Relaxed structures from a DFT study of interstitial H near the interface of pseudomorphic Si0.75Ge0.25 on Si(001)

They can include metastable forms and reference structures, such as a clean host or a free molecule. Learned potentials proposed many of the starting structures, and made any amorphous part.

A periodic cell (Ge60HSi420, charge +1), relaxed in HSE06:
481
Lattice="12.174 12.174 0 -12.174 12.174 0 0 0 32.9198" pbc="T T T"
Si -0.611 1.855 0.692
Ge -1.831 5.474 0.715
Si 1.829 6.683 0.709
Si -6.706 7.926 0.707
Si 5.468 7.927 0.706
Ge -3.054 9.135 0.714
Ge 9.119 9.135 0.714
Ge 0.629 10.307 0.691
Si -7.905 11.565 0.716
Si 4.269 11.565 0.715
Si -4.26 12.773 0.686
Si 7.914 12.774 0.686
Si -0.611 14.029 0.692
Si -9.138 15.205 0.711
Si 3.037 15.205 0.711
Si -5.496 16.462 0.689
Si 6.679 16.462 0.689
Ge -1.831 17.648 0.715
Si 1.829 18.857 0.709
Ge 0.629 22.481 0.691
Ge 0.013 0.026 2.087
Si -1.205 3.632 2.106
Si 2.405 4.849 2.059
Si -6.068 6.11 2.054
Si 6.106 6.11 2.053
Si -2.422 7.31 2.12
Si 1.231 8.477 2.108
Si -7.318 9.739 2.087
Si 4.856 9.739 2.087
Si -3.704 10.98 2.087
Si 8.47 10.98 2.087
Ge 0.013 12.2 2.087
Si -8.514 13.389 2.079
Si 3.659 13.389 2.08
Ge -4.864 14.618 2.082
Ge 7.31 14.618 2.082
Si -1.205 15.806 2.106
Si 2.405 17.023 2.059
Si -2.422 19.484 2.12
Si 1.231 20.652 2.108
Ge 4.248 5.497 3.437
Si -4.263 6.711 3.436
Ge 4.248 17.671 3.437
Si -4.263 18.885 3.435
Si -3.01 3.029 3.477
Si 0.603 4.276 3.459
Si -0.592 7.893 3.476
Si -9.134 9.136 3.466
Si 3.04 9.136 3.465
Si -5.505 10.354 3.461
Si 6.669 10.354 3.46
Ge -1.869 11.569 3.497
Ge 10.305 11.57 3.497
Si -10.308 12.785 3.467
Si 1.865 12.784 3.467
Si -6.705 13.97 3.46
Si 5.469 13.97 3.461
Si -3.01 15.204 3.477
Si 0.603 16.449 3.459
Si -0.592 20.067 3.476
Si 3.61 7.32 4.839
Si -4.879 8.517 4.787
Si 7.295 8.518 4.786
Si -1.199 9.708 4.827
Si -9.705 10.975 4.822
Si 2.468 10.975 4.823
Si -6.085 12.177 4.838
Si 6.088 12.177 4.838
Si 3.61 19.494 4.84
Si -1.199 21.883 4.827
Ge 1.21 2.435 4.869
Ge -3.641 4.879 4.853
Si 0.006 6.077 4.856
Si -2.454 13.42 4.895
Si 9.719 13.419 4.895
Ge 1.21 14.609 4.87
Ge -7.304 15.8 4.876
Ge 4.869 15.8 4.877
Ge -3.64 17.054 4.852
Si 0.005 18.251 4.856
Si 1.823 6.682 6.224
Ge -6.694 7.883 6.203
Ge 5.48 7.885 6.202
Ge -3.038 9.078 6.201
Ge 0.621 10.369 6.222
Si -7.912 11.619 6.199
Si 4.261 11.618 6.199
Si -4.287 12.817 6.222
Si 7.886 12.816 6.223
Si 1.823 18.856 6.224
Ge -3.039 21.253 6.2
Ge 0.621 22.544 6.221
Si -0.64 1.826 6.271
Si 3.031 3.05 6.285
Si -1.789 5.464 6.252
Si -0.64 14 6.272
Si 3.03 15.223 6.286
Si -5.465 16.428 6.262
Si 6.708 16.426 6.263
Si -1.789 17.638 6.251
Si 0 0.03 7.643
Si -1.214 3.65 7.638
Si 2.43 4.878 7.623
Si -2.45 7.246 7.617
Si 1.209 8.498 7.581
Ge -7.29 9.788 7.597
Ge 4.882 9.787 7.597
Ge -3.631 10.977 7.61
Ge 8.541 10.976 7.612
Si 0 12.203 7.644
Si -8.516 13.401 7.619
Si 3.657 13.399 7.62
Si -4.869 14.615 7.618
Si 7.304 14.614 7.62
Si -1.215 15.825 7.639
Si 2.429 17.052 7.623
Si -6.093 18.227 7.622
Si 6.081 18.225 7.624
Si -2.452 19.42 7.617
Si 1.209 20.672 7.579
Si 0.615 4.267 9
Si 4.264 5.447 8.985
Si -4.268 6.645 8.972
Ge -0.618 7.916 9.003
Ge 3.006 9.144 9
Si -5.459 10.357 8.998
Si 6.712 10.357 9.001
Si -1.796 11.576 9.024
Si 10.377 11.576 9.023
Si -10.339 12.807 8.987
Si 1.834 12.805 8.989
Si -6.695 14.032 8.977
Si 5.477 14.029 8.98
Si -3.048 15.204 8.995
Si 9.128 15.203 8.993
Si 0.615 16.44 9
Si 4.263 17.616 8.987
Si -4.269 18.821 8.972
Ge -0.619 20.09 9
Ge 3.006 21.319 8.998
Si -3.684 4.841 10.348
Si 1.256 2.455 10.357
Si 0.029 6.076 10.384
Ge 3.66 7.268 10.408
Ge -4.853 8.503 10.371
Ge 7.315 8.502 10.374
Si -1.22 9.763 10.411
Si -9.797 10.989 10.369
Si 2.375 10.987 10.373
Ge -6.051 12.205 10.372
Ge 6.118 12.202 10.377
Si -2.441 13.387 10.366
Si 9.732 13.386 10.366
Si 1.255 14.628 10.357
Si -7.304 15.824 10.377
Si 4.867 15.818 10.381
Si -3.689 17.017 10.35
Si 0.028 18.25 10.381
Ge 3.662 19.442 10.405
Si -1.221 21.937 10.409
Ge -0.583 1.797 11.743
Ge -1.853 5.509 11.733
Ge -0.581 13.969 11.744
Si 6.694 16.425 11.745
Ge -1.854 17.683 11.73
Si 3.048 3.065 11.751
Si 1.81 6.673 11.793
Si -6.669 7.871 11.789
Si 5.501 7.872 11.795
Si -3.035 9.162 11.778
Si 9.137 9.164 11.776
Si 0.608 10.343 11.769
Ge -7.95 11.583 11.754
Ge 4.221 11.579 11.762
Si -4.219 12.804 11.787
Si 7.954 12.804 11.788
Si 3.045 15.228 11.758
Si -5.485 16.433 11.751
Si 1.812 18.844 11.789
Si 0.609 22.518 11.764
Si 2.449 4.866 13.149
Si -2.474 7.339 13.138
Si 1.241 8.525 13.123
Si -8.554 13.427 13.133
Si 3.61 13.416 13.148
Si -4.848 14.632 13.123
Si 7.324 14.628 13.126
Si 2.449 17.038 13.146
Si 6.112 18.232 13.144
Si -2.482 19.511 13.134
Si 1.245 20.7 13.114
Ge -1.217 3.66 13.176
Ge -7.284 9.716 13.172
Ge 4.88 9.712 13.183
Si -3.641 10.973 13.152
Si 8.529 10.971 13.152
Si 0.012 12.133 13.163
Ge -1.217 15.834 13.174
Si -6.078 18.235 13.158
Si 0.011 24.307 13.159
Si 0.649 4.26 14.523
Si 4.264 5.48 14.527
Si -4.262 6.701 14.525
Ge -0.617 7.947 14.509
Si -5.437 10.36 14.549
Si -1.819 11.555 14.518
Si 10.352 11.559 14.517
Si 1.829 12.745 14.519
Si -10.34 12.767 14.496
Ge -6.694 14.009 14.522
Ge 5.477 14.004 14.525
Si -3.08 15.248 14.537
Si 9.093 15.249 14.538
Si 0.65 16.428 14.522
Si 4.284 17.637 14.503
Si -4.268 18.877 14.527
Ge -0.618 20.122 14.494
Si 3.028 21.281 14.536
Si 3.019 9.106 14.553
Si 6.732 10.36 14.551
Ge 1.233 2.419 15.919
Si -3.66 4.89 15.908
Ge 0.02 6.074 15.93
Si 3.657 7.295 15.906
Si -4.848 8.525 15.898
Si 7.311 8.523 15.902
Si -1.225 9.773 15.924
Si 2.432 10.941 15.902
Si -9.71 10.967 15.863
Si -6.08 12.157 15.918
Si 6.083 12.151 15.924
Ge -2.455 13.395 15.908
Ge 9.716 13.396 15.911
Ge 1.231 14.59 15.92
Si -7.301 15.858 15.92
Si 4.876 15.855 15.922
Si -3.664 17.064 15.906
Ge 0.01 18.252 15.918
Si 3.703 19.465 15.865
Si -1.233 21.937 15.913
Si 1.915 18.825 17.242
Si 0.612 22.601 17.215
Si -0.62 1.833 17.314
Si -1.849 5.467 17.295
Si 1.864 6.703 17.309
Si -6.673 7.916 17.26
Si 5.48 7.92 17.266
Si -3.038 9.131 17.279
Si 9.122 9.143 17.28
Si 0.609 10.358 17.278
Si -7.911 11.566 17.267
Si 4.251 11.555 17.272
Si -4.291 12.771 17.306
Si 7.875 12.773 17.304
Si -0.616 13.997 17.315
Si -9.096 15.231 17.301
Si 3.079 15.225 17.3
Si -5.478 16.448 17.28
Si 6.7 16.449 17.278
Si -1.847 17.625 17.297
Si 1.537 20.812 18.411
Si -6.078 6.097 18.64
Si 6.055 6.088 18.639
Si -2.433 7.306 18.645
Si 1.222 8.532 18.645
Si 4.862 9.736 18.639
Si -7.26 9.751 18.623
Si -3.645 10.952 18.649
Si -8.508 13.391 18.642
Si 3.663 13.385 18.645
Si -4.88 14.615 18.645
Si 7.295 14.617 18.646
Si -2.525 19.45 18.623
Si 0.003 0.01 18.665
Si -1.231 3.655 18.664
Si 2.434 4.867 18.662
Si 8.5 10.952 18.655
Si 0.004 12.171 18.656
Si -1.234 15.816 18.665
Si 2.455 17.038 18.672
H 0.291 20.356 19.283
Si 0.601 4.266 20.013
Si 4.25 5.478 20.022
Si -4.258 6.701 20.009
Si -0.605 7.914 20.003
Si 3.041 9.136 20.01
Si -9.049 9.163 20.039
Si 6.679 10.343 20.014
Si -5.459 10.351 20.015
Si -1.822 11.561 20.012
Si 10.332 11.567 20.001
Si -10.339 12.798 20.007
Si 1.832 12.786 20.007
Si -6.695 14.001 20.015
Si 5.479 13.999 20.012
Si -3.059 15.208 20.019
Si 9.118 15.215 20.015
Si 0.603 16.428 20.003
Si 4.281 17.652 20.015
Si -4.318 18.857 20.027
Si -0.921 19.982 20.238
Si 1.214 2.442 21.372
Si -3.657 4.872 21.371
Si -0.002 6.092 21.372
Si 3.644 7.309 21.374
Si -4.871 8.519 21.375
Si 7.282 8.523 21.381
Si -1.218 9.735 21.37
Si -9.741 10.977 21.374
Si 2.436 10.961 21.372
Si -6.086 12.174 21.372
Si 6.084 12.174 21.374
Si -2.44 13.383 21.375
Si 9.733 13.391 21.374
Si 1.218 14.607 21.372
Si -7.31 15.825 21.376
Si 4.873 15.823 21.377
Si -3.671 17.033 21.377
Si -0.006 18.196 21.435
Si 3.657 19.468 21.375
Si -1.262 21.962 21.432
Si -0.612 1.827 22.73
Si 3.038 3.046 22.735
Si -1.829 5.479 22.729
Si 1.821 6.699 22.735
Si -6.696 7.914 22.739
Si 5.463 7.912 22.743
Si -3.044 9.128 22.734
Si 0.607 10.348 22.73
Si -7.911 11.57 22.738
Si 4.258 11.569 22.734
Si -4.263 12.776 22.738
Si 7.908 12.78 22.735
Si -0.613 13.997 22.73
Si 3.041 15.221 22.731
Si -5.49 16.428 22.743
Si 6.696 16.435 22.735
Si 1.829 18.881 22.746
Si 0.616 22.521 22.743
Si 9.088 9.13 22.769
Si -1.861 17.626 22.768
Si -0.005 0.005 24.095
Si -1.22 3.653 24.091
Si 2.43 4.872 24.093
Si 6.079 6.085 24.098
Si -2.437 7.302 24.093
Si 1.213 8.524 24.094
Si -7.307 9.741 24.095
Si 4.861 9.743 24.097
Si -3.653 10.952 24.097
Si 8.503 10.967 24.117
Si -0.002 12.172 24.092
Si -8.527 13.395 24.095
Si 3.648 13.394 24.093
Si -4.874 14.601 24.098
Si 7.304 14.608 24.094
Si -1.226 15.804 24.113
Si 2.433 17.042 24.095
Si 6.085 18.259 24.096
Si -2.445 19.474 24.11
Si 1.213 20.698 24.107
Si 0.605 4.263 25.453
Si 4.255 5.477 25.455
Si -4.261 6.694 25.454
Si -0.612 7.913 25.454
Si -9.13 9.135 25.458
Si 3.037 9.133 25.454
Si -5.48 10.346 25.456
Si 6.679 10.348 25.467
Si -1.827 11.565 25.456
Si 10.345 11.566 25.46
Si -10.351 12.785 25.455
Si 1.822 12.786 25.452
Si -6.701 13.997 25.456
Si 5.475 14 25.451
Si -3.055 15.205 25.467
Si 9.129 15.216 25.453
Si 0.605 16.437 25.456
Si 4.259 17.653 25.454
Si -4.272 18.864 25.464
Si -0.616 20.086 25.463
Si 1.214 2.439 26.814
Si -3.656 4.866 26.813
Si -0.004 6.087 26.814
Si 3.647 7.306 26.81
Si -4.87 8.519 26.813
Si 7.299 8.521 26.819
Si -1.219 9.739 26.814
Si -9.742 10.961 26.815
Si 2.431 10.961 26.812
Si -6.092 12.171 26.815
Si 6.077 12.178 26.819
Si -2.438 13.384 26.825
Si 9.738 13.394 26.819
Si 1.216 14.61 26.815
Si -7.308 15.824 26.812
Si 4.867 15.825 26.811
Si -3.66 17.036 26.82
Si -0.005 18.259 26.819
Si 3.649 19.479 26.812
Si -1.221 21.915 26.82
Si -0.609 1.83 28.178
Si 3.042 3.045 28.173
Si -1.831 5.474 28.172
Si 1.824 6.698 28.171
Si -6.697 7.909 28.168
Si 5.472 7.909 28.171
Si -3.046 9.132 28.174
Si 9.126 9.132 28.177
Si 0.608 10.349 28.171
Si -7.917 11.566 28.177
Si 4.252 11.568 28.178
Si -4.269 12.778 28.178
Si 7.907 12.783 28.174
Si -0.609 14.003 28.177
Si 3.044 15.219 28.173
Si -5.487 16.429 28.178
Si 6.691 16.431 28.173
Si -1.833 17.647 28.176
Si 1.825 18.873 28.173
Si 0.609 22.523 28.174
Si 0.003 0.002 29.532
Si -1.22 3.654 29.541
Si 2.434 4.873 29.53
Si 6.075 6.083 29.532
Si -2.442 7.3 29.527
Si 1.219 8.525 29.531
Si -7.304 9.734 29.525
Si 4.869 9.736 29.526
Si -3.656 10.956 29.537
Si 8.518 10.961 29.536
Si 0.004 12.175 29.531
Si -8.524 13.395 29.537
Si 3.649 13.396 29.538
Si -4.878 14.603 29.538
Si 7.297 14.606 29.536
Si -1.219 15.826 29.542
Si 2.436 17.047 29.53
Si 6.077 18.257 29.53
Si -2.443 19.474 29.53
Si 1.22 20.699 29.533
Si 0.615 4.265 30.893
Si 4.253 5.479 30.901
Si -4.273 6.696 30.884
Si -0.612 7.908 30.878
Si -9.121 9.125 30.891
Si 3.052 9.125 30.891
Si -5.486 10.348 30.891
Si 6.688 10.35 30.89
Si -1.824 11.573 30.887
Si 10.35 11.574 30.887
Si -10.347 12.783 30.896
Si 1.826 12.784 30.897
Si -6.702 14 30.905
Si 5.473 14.001 30.904
Si -3.052 15.212 30.895
Si 9.123 15.213 30.894
Si 0.615 16.439 30.893
Si 4.255 17.654 30.9
Si -4.275 18.87 30.885
Si -0.612 20.081 30.879
Si -3.681 4.867 32.238
Si 0.018 6.098 32.245
Si -4.901 8.514 32.243
Si 7.272 8.515 32.242
Si -1.222 9.735 32.219
Si -9.7 10.96 32.24
Si 2.474 10.96 32.24
Si -3.681 17.04 32.238
Si 0.019 18.272 32.246
Si -1.222 21.909 32.22
Si 1.219 2.438 32.255
Si 3.648 7.304 32.267
Si -6.089 12.17 32.259
Si 6.085 12.171 32.259
Si -2.432 13.392 32.26
Si 9.742 13.393 32.26
Si 1.219 14.612 32.255
Si -7.32 15.827 32.265
Si 4.855 15.828 32.264
Si 3.649 19.478 32.268

A periodic cell (Ge60HSi420, net moment 1 μB), relaxed in HSE06:
481
Lattice="12.174 12.174 0 -12.174 12.174 0 0 0 32.9198" pbc="T T T"
Si -0.611 1.857 0.692
Ge -1.831 5.477 0.715
Si 1.83 6.686 0.709
Si -6.706 7.929 0.705
Si 5.469 7.931 0.708
Ge -3.054 9.137 0.713
Ge 9.12 9.137 0.714
Ge 0.629 10.31 0.69
Si -7.904 11.567 0.714
Si 4.269 11.568 0.716
Si -4.26 12.775 0.686
Si 7.913 12.775 0.686
Si -0.613 14.032 0.694
Si -9.137 15.207 0.71
Si 3.035 15.208 0.711
Si -5.495 16.464 0.689
Si 6.677 16.465 0.689
Ge -1.832 17.65 0.714
Si 1.829 18.859 0.708
Ge 0.63 22.483 0.689
Ge 0.013 0.027 2.086
Si -1.205 3.634 2.105
Si 2.405 4.851 2.059
Si -6.069 6.112 2.053
Si 6.106 6.112 2.053
Si -2.423 7.312 2.12
Si 1.231 8.48 2.109
Si -7.318 9.74 2.086
Si 4.856 9.742 2.088
Si -3.705 10.981 2.087
Si 8.47 10.982 2.087
Ge 0.012 12.201 2.087
Si -8.514 13.39 2.079
Si 3.658 13.391 2.08
Ge -4.864 14.62 2.082
Ge 7.309 14.62 2.082
Si -1.207 15.809 2.107
Si 2.404 17.025 2.06
Si -2.423 19.485 2.12
Si 1.231 20.653 2.108
Ge 4.249 5.497 3.437
Si -4.263 6.711 3.436
Ge 4.248 17.671 3.437
Si -4.263 18.885 3.436
Si -3.01 3.03 3.477
Si 0.603 4.276 3.459
Si -0.592 7.894 3.477
Si -9.134 9.136 3.465
Si 3.04 9.137 3.466
Si -5.505 10.354 3.461
Si 6.669 10.354 3.461
Ge -1.869 11.569 3.498
Ge 10.305 11.569 3.497
Si -10.308 12.785 3.466
Si 1.865 12.785 3.467
Si -6.705 13.97 3.461
Si 5.469 13.97 3.461
Si -3.011 15.204 3.479
Si 0.602 16.45 3.46
Si -0.592 20.067 3.477
Si 3.61 7.32 4.84
Si -4.88 8.516 4.787
Si 7.295 8.517 4.788
Si -1.2 9.708 4.828
Si -9.706 10.975 4.822
Si 2.468 10.975 4.823
Si -6.086 12.177 4.838
Si 6.089 12.177 4.839
Si 3.609 19.493 4.839
Si -1.2 21.882 4.828
Ge 1.21 2.434 4.869
Ge -3.641 4.879 4.853
Si 0.005 6.077 4.856
Si -2.455 13.419 4.896
Si 9.72 13.419 4.895
Ge 1.209 14.609 4.87
Ge -7.305 15.799 4.877
Ge 4.869 15.799 4.877
Ge -3.641 17.054 4.855
Si 0.005 18.251 4.857
Si 1.823 6.681 6.225
Ge -6.695 7.881 6.203
Ge 5.48 7.882 6.205
Ge -3.039 9.076 6.201
Ge 0.621 10.367 6.223
Si -7.913 11.616 6.2
Si 4.262 11.616 6.2
Si -4.288 12.815 6.223
Si 7.887 12.814 6.223
Si 1.823 18.854 6.225
Ge -3.038 21.251 6.202
Ge 0.621 22.541 6.223
Si -0.639 1.824 6.272
Si 3.03 3.048 6.287
Si -1.789 5.462 6.253
Si -0.641 13.998 6.273
Si 3.03 15.222 6.287
Si -5.466 16.425 6.265
Si 6.709 16.424 6.264
Si -1.789 17.636 6.253
Si 0.001 0.028 7.644
Si -1.213 3.648 7.639
Si 2.429 4.877 7.624
Si -2.451 7.244 7.619
Si 1.209 8.496 7.582
Ge -7.293 9.783 7.596
Ge 4.882 9.785 7.599
Ge -3.633 10.973 7.612
Ge 8.541 10.975 7.613
Si 0 12.201 7.644
Si -8.518 13.398 7.62
Si 3.658 13.397 7.619
Si -4.871 14.612 7.621
Si 7.305 14.611 7.62
Si -1.215 15.823 7.641
Si 2.429 17.05 7.624
Si -6.094 18.223 7.626
Si 6.081 18.223 7.625
Si -2.452 19.418 7.62
Si 1.209 20.67 7.582
Si 0.615 4.264 9.002
Si 4.261 5.44 8.989
Si -4.269 6.642 8.973
Ge -0.619 7.912 9.004
Ge 3.006 9.141 9.001
Si -5.463 10.349 8.998
Si 6.713 10.353 9.002
Si -1.797 11.571 9.024
Si 10.379 11.572 9.025
Si -10.339 12.803 8.991
Si 1.836 12.801 8.988
Si -6.697 14.026 8.98
Si 5.479 14.025 8.979
Si -3.048 15.2 8.997
Si 9.13 15.199 8.994
Si 0.615 16.437 9.001
Si 4.263 17.614 8.988
Si -4.27 18.817 8.975
Ge -0.618 20.086 9.003
Ge 3.006 21.315 9.001
Si -3.683 4.836 10.348
Si 1.256 2.451 10.36
Si 0.028 6.072 10.386
Ge 3.659 7.264 10.41
Ge -4.857 8.498 10.375
Ge 7.316 8.499 10.377
Si -1.22 9.759 10.413
Si -9.799 10.984 10.373
Si 2.376 10.984 10.374
Ge -6.059 12.194 10.371
Ge 6.12 12.199 10.378
Si -2.443 13.38 10.365
Si 9.734 13.382 10.367
Si 1.257 14.622 10.356
Si -7.308 15.815 10.382
Si 4.87 15.814 10.38
Si -3.69 17.012 10.353
Si 0.028 18.245 10.384
Ge 3.661 19.437 10.408
Si -1.22 21.933 10.412
Ge -0.581 1.792 11.746
Ge -1.854 5.504 11.735
Ge -0.581 13.961 11.74
Si 6.696 16.421 11.745
Ge -1.854 17.677 11.733
Si 3.045 3.052 11.761
Si 1.81 6.668 11.796
Si -6.672 7.867 11.795
Si 5.5 7.867 11.797
Si -3.036 9.156 11.779
Si 9.139 9.157 11.78
Si 0.609 10.337 11.77
Ge -7.954 11.575 11.762
Ge 4.222 11.574 11.763
Si -4.224 12.79 11.78
Si 7.956 12.798 11.789
Si 3.048 15.222 11.755
Si -5.488 16.425 11.752
Si 1.811 18.84 11.793
Si 0.608 22.512 11.77
Si -2.476 7.334 13.141
Si 1.242 8.52 13.125
Si -8.565 13.411 13.149
Si 3.612 13.41 13.148
Si -4.859 14.612 13.114
Si 7.327 14.623 13.125
Si 2.453 17.03 13.143
Si 6.109 18.225 13.147
Si -2.478 19.506 13.139
Si 1.242 20.693 13.122
Ge -1.217 3.654 13.178
Si 2.449 4.86 13.152
Ge -7.293 9.708 13.183
Ge 4.882 9.707 13.186
Si -3.645 10.965 13.153
Si 8.532 10.967 13.154
Si 0.012 12.127 13.163
Ge -1.218 15.823 13.17
Si -6.079 18.23 13.159
Si 0.011 24.302 13.164
Si 0.649 4.252 14.526
Si 4.265 5.473 14.529
Si -4.267 6.698 14.528
Ge -0.618 7.941 14.51
Si -1.82 11.547 14.515
Si 10.354 11.552 14.52
Si -10.347 12.74 14.521
Si 1.83 12.74 14.518
Ge -6.699 13.999 14.527
Ge 5.481 13.996 14.525
Si -3.089 15.223 14.517
Si 9.093 15.244 14.541
Si 0.652 16.42 14.514
Si 4.281 17.634 14.505
Si -4.268 18.868 14.525
Ge -0.618 20.111 14.506
Si 3.021 9.099 14.555
Si -5.441 10.354 14.552
Si 6.737 10.352 14.553
Si 3.02 21.271 14.551
Ge 1.23 2.411 15.923
Si -3.66 4.887 15.909
Ge 0.021 6.069 15.931
Si 3.661 7.29 15.909
Si -4.859 8.52 15.904
Si 7.318 8.517 15.905
Si -1.228 9.766 15.924
Si -9.743 10.934 15.903
Si 2.433 10.936 15.902
Si -6.091 12.146 15.925
Si 6.089 12.145 15.925
Ge -2.459 13.384 15.906
Ge 9.718 13.391 15.915
Ge 1.232 14.584 15.918
Si 4.878 15.849 15.917
Si -7.302 15.852 15.924
Si -3.674 17.031 15.877
Ge 0.023 18.234 15.918
Si 3.685 19.448 15.876
Si -1.227 21.939 15.92
Si -0.618 1.825 17.321
Si -1.848 5.465 17.296
Si 1.867 6.698 17.31
Si -6.69 7.914 17.262
Si 5.488 7.914 17.267
Si -3.044 9.128 17.279
Si 0.608 10.351 17.276
Si 4.255 11.548 17.271
Si -7.926 11.55 17.273
Si -4.297 12.764 17.305
Si 7.88 12.766 17.31
Si -0.618 13.989 17.311
Si -9.097 15.225 17.303
Si 3.084 15.216 17.297
Si -5.475 16.443 17.277
Si 6.698 16.447 17.278
Si -1.858 17.592 17.253
Si 1.899 18.843 17.267
Si -3.038 21.303 17.278
Si 0.601 22.528 17.276
Si -6.085 6.096 18.64
Si 6.092 6.093 18.642
Si -2.435 7.306 18.645
Si 1.224 8.527 18.644
Si -7.31 9.732 18.638
Si 4.869 9.731 18.639
Si -8.512 13.384 18.644
Si 3.666 13.377 18.642
Si -4.878 14.611 18.643
Si 7.297 14.618 18.647
Si -2.469 19.418 18.576
Si 1.286 20.678 18.576
Si -1.228 3.656 18.666
Si 2.447 4.867 18.664
Si -3.661 10.945 18.652
Si 8.511 10.941 18.658
Si -12.17 12.169 18.661
Si 0.001 12.162 18.653
Si -1.226 15.812 18.656
Si 2.453 17.029 18.656
Si -0.49 19.743 19.741
Si -3.066 3.08 20.017
Si 0.608 4.268 20.013
Si 4.273 5.48 20.016
Si -4.268 6.717 20.006
Si -0.605 7.913 20.003
Si -9.13 9.131 20.012
Si 3.049 9.125 20.009
Si -5.49 10.347 20.009
Si 6.685 10.346 20.014
Si -1.831 11.557 20.008
Si 10.313 11.65 20.006
Si -10.344 12.793 20.01
Si 1.839 12.758 20.002
Si -6.696 14.001 20.012
Si 5.479 14 20.012
Si -3.052 15.207 20.01
Si 0.626 16.384 20
Si 4.272 17.652 20.011
Si -4.258 18.87 20.011
H -0.915 21.005 20.677
Si 1.216 2.443 21.373
Si -3.666 4.901 21.374
Si 0.001 6.093 21.371
Si 3.656 7.304 21.373
Si -4.877 8.532 21.374
Si 7.301 8.525 21.37
Si -1.219 9.736 21.369
Si 2.443 10.946 21.371
Si -9.74 10.966 21.366
Si -6.089 12.176 21.37
Si 6.086 12.178 21.375
Si -2.439 13.384 21.37
Si 9.717 13.444 21.383
Si 1.23 14.571 21.366
Si -7.302 15.826 21.373
Si 4.871 15.826 21.373
Si -3.656 17.039 21.365
Si 0.03 18.178 21.375
Si 3.655 19.479 21.367
Si -1.333 22.255 21.63
Si -0.611 1.842 22.735
Si 3.042 3.051 22.732
Si -1.829 5.489 22.73
Si 1.826 6.701 22.732
Si -6.7 7.918 22.733
Si 5.478 7.917 22.735
Si -3.046 9.134 22.731
Si 0.608 10.349 22.728
Si -7.916 11.573 22.732
Si 4.26 11.57 22.734
Si -4.263 12.78 22.732
Si 7.905 12.791 22.74
Si -0.61 13.997 22.725
Si 3.041 15.219 22.728
Si -5.478 16.436 22.733
Si 6.692 16.443 22.735
Si -1.832 17.655 22.723
Si 1.829 18.879 22.726
Si 9.065 9.155 22.801
Si 0.644 22.584 22.797
Si 0.007 0.047 24.132
Si -1.219 3.666 24.094
Si 2.433 4.876 24.092
Si -6.093 6.093 24.094
Si 6.088 6.09 24.092
Si -2.438 7.31 24.093
Si 1.214 8.527 24.092
Si -7.309 9.745 24.09
Si 4.868 9.746 24.095
Si -3.654 10.958 24.094
Si 8.489 10.986 24.137
Si -0.003 12.176 24.09
Si -8.524 13.401 24.093
Si 3.65 13.397 24.092
Si -4.868 14.609 24.09
Si 7.298 14.617 24.097
Si -1.218 15.829 24.085
Si 2.431 17.048 24.087
Si -2.431 19.48 24.093
Si 1.21 20.699 24.094
Si -9.135 9.141 25.45
Si 1.822 12.79 25.45
Si -6.696 14.004 25.45
Si -3.043 15.22 25.449
Si 0.605 16.442 25.448
Si -3.045 3.048 25.453
Si 0.608 4.274 25.456
Si 4.26 5.484 25.451
Si -4.263 6.698 25.452
Si -0.612 7.92 25.453
Si 3.04 9.138 25.451
Si -5.482 10.35 25.451
Si 6.668 10.366 25.484
Si -1.828 11.57 25.454
Si 10.344 11.579 25.465
Si -10.339 12.819 25.481
Si 5.471 14.008 25.455
Si 4.254 17.658 25.45
Si -4.261 18.874 25.452
Si -0.613 20.095 25.457
Si 1.221 2.463 26.834
Si -3.657 4.871 26.813
Si -0.003 6.097 26.816
Si 3.65 7.311 26.808
Si -4.871 8.524 26.81
Si 7.303 8.527 26.814
Si -1.22 9.745 26.814
Si -9.741 10.969 26.812
Si 2.432 10.965 26.811
Si -6.091 12.178 26.81
Si 6.066 12.191 26.833
Si -2.435 13.397 26.814
Si 9.736 13.403 26.825
Si 1.214 14.617 26.81
Si -7.305 15.831 26.809
Si 4.863 15.833 26.811
Si -3.655 17.045 26.811
Si -0.003 18.266 26.812
Si 3.646 19.486 26.807
Si -1.22 21.923 26.818
Si -0.608 1.84 28.182
Si 3.051 3.061 28.183
Si -1.831 5.479 28.172
Si 1.827 6.705 28.171
Si -6.698 7.914 28.164
Si 5.476 7.914 28.167
Si -3.047 9.136 28.172
Si 9.127 9.138 28.175
Si 0.608 10.355 28.17
Si -7.916 11.572 28.173
Si 4.245 11.577 28.186
Si -4.266 12.787 28.17
Si 7.904 12.791 28.178
Si -0.609 14.009 28.174
Si 3.04 15.225 28.172
Si -5.482 16.436 28.171
Si 6.689 16.437 28.173
Si -1.831 17.653 28.171
Si 1.824 18.878 28.17
Si 0.61 22.53 28.172
Si 0.004 0.008 29.531
Si -1.22 3.661 29.544
Si 2.439 4.886 29.537
Si 6.077 6.088 29.529
Si -2.443 7.305 29.527
Si 1.22 8.531 29.531
Si -7.303 9.739 29.523
Si 4.87 9.74 29.525
Si -3.655 10.964 29.532
Si 8.518 10.965 29.535
Si 0.003 12.181 29.529
Si -8.522 13.401 29.535
Si 3.642 13.404 29.542
Si -4.877 14.609 29.533
Si 7.294 14.613 29.539
Si -1.22 15.832 29.539
Si 2.433 17.053 29.529
Si 6.075 18.262 29.528
Si -2.442 19.479 29.526
Si 1.219 20.704 29.53
Si 0.616 4.271 30.894
Si 4.258 5.488 30.905
Si -4.274 6.7 30.883
Si -0.611 7.912 30.877
Si -9.121 9.129 30.889
Si 3.053 9.129 30.891
Si -5.484 10.353 30.888
Si 6.688 10.353 30.89
Si -1.824 11.577 30.885
Si 10.35 11.578 30.887
Si -10.346 12.788 30.895
Si 1.821 12.789 30.9
Si -6.7 14.005 30.903
Si 5.47 14.006 30.905
Si -3.051 15.216 30.892
Si 9.121 15.219 30.896
Si 0.614 16.443 30.892
Si 4.253 17.658 30.899
Si -4.273 18.874 30.883
Si -0.612 20.086 30.878
Si -3.682 4.871 32.239
Si 0.019 6.102 32.246
Si -4.901 8.518 32.241
Si 7.273 8.518 32.241
Si -1.222 9.738 32.218
Si -9.699 10.964 32.239
Si 2.473 10.965 32.24
Si -3.681 17.043 32.236
Si 0.018 18.275 32.245
Si -1.222 21.913 32.219
Si 1.219 2.442 32.254
Si 3.65 7.31 32.27
Si -6.089 12.174 32.258
Si 6.084 12.175 32.259
Si -2.433 13.395 32.258
Si 9.741 13.396 32.26
Si 1.215 14.617 32.257
Si -7.318 15.831 32.264
Si 4.853 15.832 32.265
Si 3.648 19.481 32.266
